Relaxed structures from a DFT study of one Ca atom on free-standing pristine monolayer 1T-PtS2

They can include metastable forms and reference structures, such as a clean host or a free molecule. Learned potentials proposed many of the starting structures, and made any amorphous part.

A slab (CaPt16S32), relaxed in r2SCAN+rVV10:
49
Lattice="14.0943 0 0 -7.0471 12.206 0 0 0 16" pbc="T T F"
S -4.072 11.892 5.929
S 4.467 2.563 6.092
S -0.839 11.721 6.144
S 0.844 2.545 6.17
S 8.005 2.554 6.216
S -0.91 5.604 6.209
S 2.626 5.615 6.189
S 9.692 5.628 6.244
S 6.202 5.655 6.211
S -2.677 8.658 6.218
S 0.867 8.655 6.232
S 11.469 2.53 6.266
S 4.363 8.662 6.347
S 2.7 11.693 6.283
S 7.834 8.694 6.381
S 6.125 11.611 6.384
Pt 2.727 1.586 7.333
Pt 6.2 1.55 7.394
Pt 0.868 4.581 7.433
Pt 4.411 4.584 7.396
Pt -2.617 10.723 7.398
Pt -0.867 1.526 7.504
Pt 9.688 1.544 7.508
Pt -2.649 4.593 7.483
Pt 7.937 4.598 7.467
Pt -0.91 7.64 7.461
Pt 2.595 7.609 7.508
Pt 9.665 7.66 7.504
Pt -6.127 10.725 7.491
Pt 0.871 10.687 7.469
Pt 6.104 7.584 7.584
Pt 4.331 10.631 7.652
S 1.045 0.582 8.609
S 4.439 0.56 8.604
S 7.905 0.519 8.71
S -0.866 3.582 8.72
S 2.655 3.581 8.654
S 6.153 3.571 8.666
S 9.681 3.584 8.743
S -2.651 6.627 8.723
S 0.834 6.587 8.712
S -4.373 9.746 8.678
S -0.905 9.675 8.706
S 11.449 0.539 8.843
S 4.316 6.524 8.764
S 7.921 6.598 8.763
S 2.519 9.61 8.823
S 5.608 9.252 9.177
Ca 6.448 11.462 10.071

A slab (CaPt16S32), relaxed in r2SCAN+rVV10:
49
Lattice="14.0943 0 0 -7.0471 12.206 0 0 0 16" pbc="T T F"
S 7.926 2.548 5.848
S 6.16 5.517 5.84
S 9.691 5.518 5.841
S 0.879 2.542 5.893
S 4.429 2.556 5.866
S 11.422 2.556 5.866
S -0.883 5.602 5.894
S 2.641 5.601 5.894
S 0.879 8.644 5.896
S -2.646 8.662 5.902
S 4.403 8.662 5.902
S 7.926 8.675 5.888
S -4.408 11.691 5.897
S -0.905 11.677 5.902
S 2.663 11.677 5.902
S 6.166 11.691 5.897
Pt 2.658 1.538 7.132
Pt 6.171 1.526 7.125
Pt 9.681 1.526 7.125
Pt 13.194 1.538 7.131
Pt 0.879 4.582 7.139
Pt 4.405 4.573 7.131
Pt 7.926 4.556 7.115
Pt 11.447 4.573 7.131
Pt -0.885 7.63 7.145
Pt 2.643 7.629 7.145
Pt 6.17 7.609 7.11
Pt 9.682 7.608 7.11
Pt -6.168 10.683 7.141
Pt 0.879 10.68 7.139
Pt -2.635 10.696 7.164
Pt 4.392 10.696 7.164
S 7.926 6.589 8.348
S 4.39 0.522 8.41
S 7.926 0.514 8.38
S 11.461 0.522 8.41
S -0.889 3.571 8.385
S 2.647 3.571 8.386
S 6.17 3.555 8.373
S 9.682 3.555 8.373
S -2.656 6.599 8.374
S 0.879 6.611 8.394
S 4.414 6.599 8.374
S -0.876 9.666 8.398
S 2.633 9.666 8.398
S 0.879 0.516 8.45
S -4.392 9.718 8.465
S 6.149 9.719 8.464
Ca -6.169 10.734 10.16

A slab (CaPt16S32), relaxed in r2SCAN+rVV10:
49
Lattice="14.0943 0 0 -7.0471 12.206 0 0 0 16" pbc="T T F"
S 4.536 2.621 5.787
S 7.871 2.618 5.792
S 6.2 5.497 5.785
S 0.877 2.545 5.907
S 11.523 2.546 5.907
S -0.847 5.62 5.886
S 2.67 5.622 5.875
S 9.732 5.621 5.874
S -2.606 8.666 5.887
S 0.912 8.666 5.887
S 4.437 8.711 5.909
S 7.963 8.711 5.908
S -4.407 11.695 5.907
S -0.846 11.71 5.874
S 2.712 11.695 5.908
S 6.2 11.719 5.958
Pt 2.709 1.565 7.08
Pt 6.2 1.555 7.097
Pt 9.691 1.565 7.082
Pt -2.611 4.599 7.131
Pt 0.918 4.599 7.131
Pt 4.445 4.595 7.098
Pt 7.955 4.594 7.097
Pt -4.372 7.648 7.131
Pt 2.678 7.648 7.132
Pt 6.2 7.611 7.077
Pt -0.847 7.65 7.137
Pt -2.607 10.704 7.131
Pt 0.913 10.703 7.132
Pt -0.847 1.554 7.199
Pt -6.128 10.701 7.2
Pt 4.434 10.7 7.201
S 4.449 0.553 8.345
S 7.95 0.551 8.348
S 2.7 3.58 8.347
S 6.2 3.581 8.345
S 9.7 3.581 8.348
S 4.453 6.613 8.347
S 7.946 6.613 8.344
S -0.847 3.605 8.405
S -2.615 6.629 8.379
S 0.921 6.629 8.38
S -4.352 9.673 8.404
S -0.847 9.692 8.38
S 2.657 9.673 8.405
S 0.9 0.524 8.503
S 11.498 0.526 8.502
S 6.201 9.709 8.506
Ca 6.198 11.729 10.215

A slab (CaPt16S32), relaxed in r2SCAN+rVV10:
49
Lattice="14.0943 0 0 -7.0471 12.206 0 0 0 16" pbc="T T F"
S 10.953 2.859 6.508
S 6.192 11.11 6.514
S 1.359 2.82 6.596
Ca 13.189 1.513 6.675
S -0.882 5.641 6.839
S 9.604 5.633 6.792
S 7.916 8.56 6.796
S -4.368 11.678 6.845
S 4.416 2.511 6.939
S 7.859 2.513 6.889
S 2.621 5.627 6.938
S 6.102 5.562 6.865
S 4.342 8.609 6.894
S -2.636 8.653 6.861
S 0.901 8.66 6.916
S -0.862 11.711 6.916
S 2.662 11.711 6.862
Pt 11.371 4.669 8.017
Pt 7.968 10.568 8.023
Pt 2.634 1.499 8.129
Pt 9.708 1.566 8.072
Pt 0.85 4.586 8.124
Pt 7.885 4.575 8.085
Pt -0.882 7.649 8.129
Pt 6.14 7.599 8.087
Pt 9.672 7.621 8.083
Pt -2.627 10.672 8.131
Pt 0.909 10.699 8.145
Pt 4.446 10.683 8.075
Pt 6.166 1.514 8.195
Pt 4.374 4.563 8.16
Pt 2.63 7.639 8.197
S 9.676 3.602 9.305
S 7.913 6.605 9.327
S 6.193 9.636 9.31
S 4.373 0.472 9.429
S 8.004 0.516 9.411
S 11.481 0.532 9.36
Pt -0.652 1.648 9.447
S 2.595 3.537 9.401
S 6.155 3.567 9.402
S -2.655 6.631 9.355
S 0.829 6.605 9.426
S 4.403 6.603 9.404
S -4.394 9.643 9.358
S -0.863 9.675 9.388
S 2.684 9.732 9.413
S 1.051 0.205 9.492
S -1.059 3.844 9.468

A slab (CaPt16S32), relaxed in r2SCAN+rVV10:
49
Lattice="14.0943 0 0 -7.0471 12.206 0 0 0 16" pbc="T T F"
S 9.659 5.544 6.148
S -2.67 8.662 6.095
S -0.852 11.749 6.149
S 7.96 2.524 6.195
S 11.507 2.488 6.183
S 4.42 2.563 6.237
S -0.878 5.586 6.169
S 6.157 5.571 6.237
S 7.711 8.421 6.199
S 0.89 8.648 6.169
S 2.718 11.677 6.183
S 6.201 11.677 6.18
S -4.317 11.998 6.198
S 0.926 2.582 6.285
S 2.633 5.6 6.263
S 4.393 8.588 6.285
Pt -5.984 10.576 6.836
Pt 9.731 1.502 7.435
Pt 11.452 4.558 7.398
Pt -0.909 7.645 7.386
Pt 9.64 7.569 7.354
Pt 0.898 10.689 7.399
Pt -2.616 10.754 7.354
Pt -0.839 1.525 7.489
Pt 6.204 1.539 7.451
Pt 7.936 4.538 7.451
Pt 0.86 4.612 7.501
Pt 4.392 4.585 7.505
Pt 2.602 7.63 7.501
Pt 4.426 10.645 7.489
Pt 2.699 1.655 7.582
Pt 6.083 7.515 7.582
S -4.417 9.67 8.427
S -2.659 6.611 8.615
S -0.889 9.678 8.615
S 4.466 0.516 8.717
S 7.964 0.496 8.676
S 11.492 0.485 8.702
S 9.718 3.536 8.676
S -0.925 3.594 8.707
S 6.178 3.553 8.731
S 7.952 6.555 8.717
S 0.804 6.656 8.71
S 2.591 9.684 8.707
S 2.633 3.684 8.821
S 4.292 6.558 8.821
S 0.914 1.016 9.029
S 5.744 9.38 9.029
Ca 7.76 10.777 9.905

A slab (CaPt16S32), relaxed in r2SCAN+rVV10:
49
Lattice="14.0943 0 0 -7.0471 12.206 0 0 0 16" pbc="T T F"
S -4.074 11.93 5.884
S 0.852 2.565 6.129
S 4.418 2.591 6.098
S -0.916 5.616 6.148
S -2.674 8.673 6.129
S -0.869 11.748 6.098
S 7.948 2.596 6.157
S 11.445 2.552 6.18
S 2.614 5.628 6.175
S 9.658 5.646 6.18
S 6.159 5.677 6.198
S 0.86 8.667 6.175
S 2.675 11.712 6.198
S 4.353 8.658 6.292
S 7.803 8.677 6.266
S 6.094 11.636 6.266
Pt 2.684 1.586 7.333
Pt -6.138 10.738 7.309
Pt -2.606 10.749 7.333
Pt 13.184 1.537 7.413
Pt 6.177 1.574 7.36
Pt 9.679 1.556 7.427
Pt 0.846 4.593 7.398
Pt 4.384 4.606 7.399
Pt 7.913 4.615 7.427
Pt 11.425 4.604 7.405
Pt -0.92 7.653 7.398
Pt 9.648 7.66 7.413
Pt 0.859 10.71 7.399
Pt 2.58 7.634 7.47
Pt 6.081 7.622 7.554
Pt 4.32 10.672 7.554
S 7.902 0.539 8.644
S 0.932 0.554 8.56
S 4.42 0.559 8.583
S -0.906 3.584 8.648
S 2.615 3.59 8.647
S 6.143 3.585 8.644
S -2.671 6.64 8.648
S -4.376 9.747 8.559
S -0.905 9.687 8.647
S 11.431 0.551 8.717
S 9.671 3.591 8.672
S 0.808 6.611 8.67
S 4.301 6.57 8.748
S 7.918 6.635 8.718
S 2.519 9.657 8.748
S 5.596 9.376 9.114
Ca 7.681 10.58 10.116
